Relaxed structures from a DFT study of the aqueous equilibrium [WO2(OH)2(H2O)2] + C3H6O3 ⇌ [WO(C3H4O3)(OH)2(H2O)] + 2 H2O; ligand, in any protonation state: L-lactate

They can include metastable forms and fragments. Learned potentials proposed many of the starting structures.

A dissolved species (3 C, 8 H, 7 O and 1 W atoms, singlet), relaxed in B3LYP-D4 in a continuum of water:
19
pbc="F F F"
W -0.604 -1.367 0.785
O -0.837 0.529 0.665
C -0.938 1.258 -0.544
C 0.112 2.358 -0.638
C -0.828 0.235 -1.678
O -0.671 -0.992 -1.24
O -0.886 0.53 -2.862
H -1.95 1.697 -0.602
H 1.127 1.934 -0.616
H -0.007 3.056 0.203
H -0.02 2.916 -1.576
O -0.029 -1.313 2.59
O -2.209 -1.9 1.064
O 1.657 -0.728 0.398
O 0.143 -3.018 0.214
H 0.856 -3.078 -0.442
H 0.849 -0.975 2.834
H 2.341 -1.313 0.764
H 1.893 0.17 0.683

A dissolved species (3 C, 8 H, 7 O and 1 W atoms, singlet), relaxed in B3LYP-D4 in a continuum of water:
19
pbc="F F F"
W 0.511 -1.789 0.712
O -0.708 -0.467 -0.662
C -0.061 0.554 -1.443
C -0.568 1.946 -1.102
C 1.431 0.389 -1.174
O 2.266 1.065 -1.752
O 1.742 -0.526 -0.287
H -0.229 0.33 -2.509
H -1.651 2.001 -1.29
H -0.368 2.193 -0.049
H -0.068 2.684 -1.745
O 0.222 0.204 1.943
O 1.628 -2.187 1.976
O -1.216 -2.184 1.437
O 0.597 -3.123 -0.383
H -1.648 -0.281 -0.496
H -0.571 0.733 1.75
H 0.244 0.094 2.908
H -1.552 -1.637 2.166

A dissolved species (3 C, 10 H, 8 O and 1 W atoms, singlet), relaxed in B3LYP-D4 in a continuum of water:
22
pbc="F F F"
W 2.215 0.502 -0.184
O -1.207 -0.833 -0.26
C -1.867 0.439 -0.205
C -2.641 0.606 1.101
C -0.837 1.559 -0.351
O 0.399 1.291 -0.029
O -1.198 2.678 -0.688
H -2.55 0.526 -1.064
H -3.166 1.573 1.111
H -1.96 0.556 1.964
H -3.389 -0.197 1.187
O 2.804 1.476 -1.49
O 2.864 1.239 1.242
O 1.034 -0.748 -1.775
O 3.431 -0.968 -0.405
O 1.089 -1.027 1.154
H -1.875 -1.538 -0.264
H 0.134 -0.974 -1.437
H 1.468 -1.591 -1.987
H 3.632 -1.529 0.362
H 0.161 -1.116 0.826
H 1.457 -1.925 1.192

A dissolved species (3 C, 6 H, 6 O and 1 W atoms, singlet), relaxed in B3LYP-D4 in a continuum of water:
16
pbc="F F F"
W 1.19 -0.778 1.083
O 0.031 -0.97 -0.416
C -0.33 0.069 -1.31
C -1.832 0.32 -1.304
C 0.469 1.296 -0.873
O 0.452 2.367 -1.452
O 1.18 1.068 0.216
H 0.009 -0.21 -2.323
H -2.17 0.618 -0.3
H -2.361 -0.594 -1.607
H -2.077 1.12 -2.018
O 1.695 0.252 2.583
O 2.651 -1.519 0.598
O 0.311 -2.144 2.029
H 1.388 1.16 2.744
H -0.604 -2.056 2.352

A dissolved species with 12 outer waters (3 C, 32 H, 19 O and 1 W atoms, singlet), relaxed in B3LYP-D4 in a continuum of water:
55
pbc="F F F"
W -0.859 0.096 -0.569
O -0.6 1.999 -0.294
C -0.057 2.882 -1.259
C 1.18 3.612 -0.746
C 0.233 2.055 -2.511
O -0.054 0.79 -2.374
O 0.686 2.551 -3.539
H -0.835 3.616 -1.537
H 1.966 2.896 -0.468
H 0.917 4.217 0.132
H 1.564 4.282 -1.529
O -1.09 -0.267 1.24
O -2.504 0.063 -1.068
O 1.394 0.126 -0.054
O -0.373 -1.611 -1.233
H 0.572 -1.945 -1.235
H -0.432 -0.51 1.97
H 1.887 -0.705 -0.236
H 1.676 0.474 0.832
O -1.814 -0.558 4.772
H -1.87 0.427 4.701
H -2.449 -0.88 4.088
O -3.077 -3.858 1.698
H -2.761 -3.781 0.763
H -2.353 -4.296 2.172
O 3.045 -2.132 -3.588
H 3.753 -1.482 -3.716
H 2.224 -1.7 -3.951
O -0.193 2.812 2.391
H 0.637 2.299 2.494
H -0.476 2.587 1.481
O -3.38 -1.246 2.563
H -2.703 -0.806 2.01
H -3.304 -2.195 2.3
O 1.096 1.252 -5.954
H 0.981 1.746 -5.109
H 2.012 1.422 -6.221
O 0.719 -1.03 -4.418
H 0.415 -0.501 -3.651
H 0.887 -0.34 -5.1
O -2.317 -3.58 -0.926
H -1.972 -4.396 -1.319
H -1.609 -2.911 -1.062
O 1.971 1.052 2.411
H 1.543 0.318 2.914
H 2.876 1.133 2.747
O -1.951 2.158 4.364
H -1.31 2.396 3.644
H -1.715 2.727 5.112
O 2.187 -2.268 -1.064
H 2.429 -3.107 -0.645
H 2.598 -2.263 -1.973
O 0.362 -0.926 3.292
H 0.638 -1.855 3.306
H -0.393 -0.84 3.949

A dissolved species with 12 outer waters (3 C, 32 H, 19 O and 1 W atoms, singlet), relaxed in B3LYP-D4 in a continuum of water:
55
pbc="F F F"
W -0.35 0.148 0.323
O -1.388 1.767 0.396
C -1.975 2.423 -0.717
C -1.49 3.859 -0.862
C -1.645 1.556 -1.935
O -0.941 0.503 -1.643
O -2.018 1.828 -3.074
H -3.072 2.403 -0.592
H -0.403 3.891 -1.018
H -1.741 4.428 0.044
H -1.991 4.331 -1.719
O 0.552 0.21 1.961
O -1.595 -0.976 0.776
O 1.244 1.691 -0.282
O 0.831 -0.991 -0.609
H 1.207 -1.762 -0.055
H 1.543 0.045 2.068
H 2.169 1.329 -0.325
H 1.289 2.469 0.339
O -1.035 3.324 2.738
H -0.884 2.637 3.427
H -1.313 2.804 1.957
O -0.601 -3.306 2.109
H -1.046 -2.526 1.718
H -0.633 -3.156 3.067
O 1.354 3.758 1.45
H 2.091 3.636 2.067
H 0.536 3.657 2.001
O -0.222 -2.249 -2.96
H -0.544 -1.553 -3.579
H 0.221 -1.759 -2.237
O 2.883 -5.026 -0.282
H 2.852 -4.948 -1.249
H 3.824 -5.155 -0.079
O -2.479 -2.667 -1.397
H -1.69 -2.582 -1.986
H -2.214 -2.194 -0.585
O -4.236 -0.771 -2.395
H -3.636 -1.477 -2.052
H -5.114 -1.178 -2.403
O 1.814 -2.827 0.939
H 2.203 -3.628 0.51
H 1.002 -3.114 1.429
O -0.561 1.101 4.369
H 0.152 1.189 5.019
H -0.14 0.681 3.588
O 3.775 0.748 -0.222
H 3.651 0.194 0.583
H 3.975 0.119 -0.933
O -1.273 -0.344 -4.723
H -1.524 0.449 -4.195
H -0.632 -0.018 -5.372
O 3.008 -0.65 2.022
H 2.718 -1.55 1.725
H 3.492 -0.77 2.853

A dissolved species with 12 outer waters (3 C, 32 H, 19 O and 1 W atoms, singlet), relaxed in B3LYP-D4 in a continuum of water:
55
pbc="F F F"
W 1.358 -1.444 0.398
O -0.164 -0.603 -1.176
C 0.438 0.166 -2.234
C -0.438 1.326 -2.675
C 1.832 0.592 -1.782
O 2.487 1.421 -2.423
O 2.29 0.014 -0.72
H 0.6 -0.531 -3.073
H -1.425 0.949 -2.98
H -0.563 2.057 -1.863
H 0.024 1.829 -3.535
O 0.63 0.445 1.422
O 2.604 -1.542 1.597
O -0.165 -2.191 1.203
O 1.73 -2.716 -0.734
H -0.869 -0.064 -0.694
H -0.284 0.709 1.148
H 1.217 1.274 1.341
H -0.597 -1.924 2.088
O 1.993 3.927 -1.06
H 1.109 4.251 -1.288
H 2.151 3.186 -1.675
O -1.898 -2.466 -2.408
H -2.465 -2.016 -3.053
H -1.341 -1.761 -2.013
O -1.459 -1.616 3.357
H -2.265 -1.281 2.901
H -1.015 -0.836 3.764
O 0.504 -3.867 -3.007
H 0.982 -3.491 -2.239
H -0.384 -3.462 -2.937
O 0.195 0.415 4.193
H 0.442 0.491 3.244
H -0.177 1.279 4.425
O 2.119 2.557 1.364
H 3.056 2.236 1.373
H 2.034 3.063 0.523
O 4.673 1.573 1.277
H 5.335 2.128 1.716
H 4.879 1.64 0.311
O -6.195 -0.689 1.845
H -6.61 -0.238 1.093
H -6.419 -0.138 2.612
O 5.075 1.703 -1.434
H 4.169 1.638 -1.815
H 5.417 2.557 -1.737
O -1.83 0.716 0.348
H -2.268 1.523 0.04
H -2.524 0.145 0.787
O -3.464 -0.997 1.557
H -3.308 -1.823 1.035
H -4.439 -0.884 1.642
O -2.576 -3.216 0.199
H -2.525 -3.026 -0.763
H -1.676 -2.988 0.517

A dissolved species with 12 outer waters (3 C, 32 H, 19 O and 1 W atoms, singlet), relaxed in B3LYP-D4 in a continuum of water:
55
pbc="F F F"
W 1.274 -0.267 -0.608
O -0.289 0.739 -1.711
C -0.004 1.594 -2.815
C -0.548 3.002 -2.607
C 1.513 1.569 -2.98
O 2.08 2.18 -3.875
O 2.147 0.844 -2.094
H -0.435 1.149 -3.729
H -1.64 2.963 -2.489
H -0.107 3.463 -1.712
H -0.316 3.621 -3.485
O 1.178 1.851 0.323
O 2.775 -0.429 0.301
O -0.045 -0.63 0.655
O 1.153 -1.754 -1.517
H -1.284 0.716 -1.4
H 0.238 2.125 0.507
H 1.62 1.833 1.203
H -0.194 -0.125 1.518
O -3.086 -1.958 -0.339
H -3.516 -2.095 0.519
H -2.266 -2.517 -0.308
O -0.98 -1.799 4.149
H -0.571 -1.983 5.008
H -0.567 -2.445 3.523
O -0.828 -3.526 -0.309
H -0.159 -3.006 -0.794
H -0.492 -3.538 0.617
O 4.896 1.41 0.084
H 4.166 0.762 0.176
H 5.417 1.3 0.893
O -4.263 1.572 -2.837
H -3.836 2.365 -3.199
H -5.141 1.874 -2.556
O 2.747 -2.605 2.087
H 3.064 -2.255 2.933
H 2.8 -1.847 1.466
O -2.636 0.656 -0.849
H -3.283 0.957 -1.534
H -2.832 -0.299 -0.648
O -1.392 2.374 1.033
H -1.264 1.821 1.829
H -1.922 1.813 0.427
O -0.939 -1.832 -3.499
H -0.218 -1.806 -2.839
H -1.442 -1.024 -3.319
O -0.363 0.553 2.955
H -0.567 -0.251 3.499
H 0.579 0.773 3.117
O 2.367 1.144 2.716
H 2.783 0.463 2.155
H 3.091 1.583 3.187
O 0.179 -3.493 2.304
H 1.119 -3.183 2.228
H 0.237 -4.401 2.639
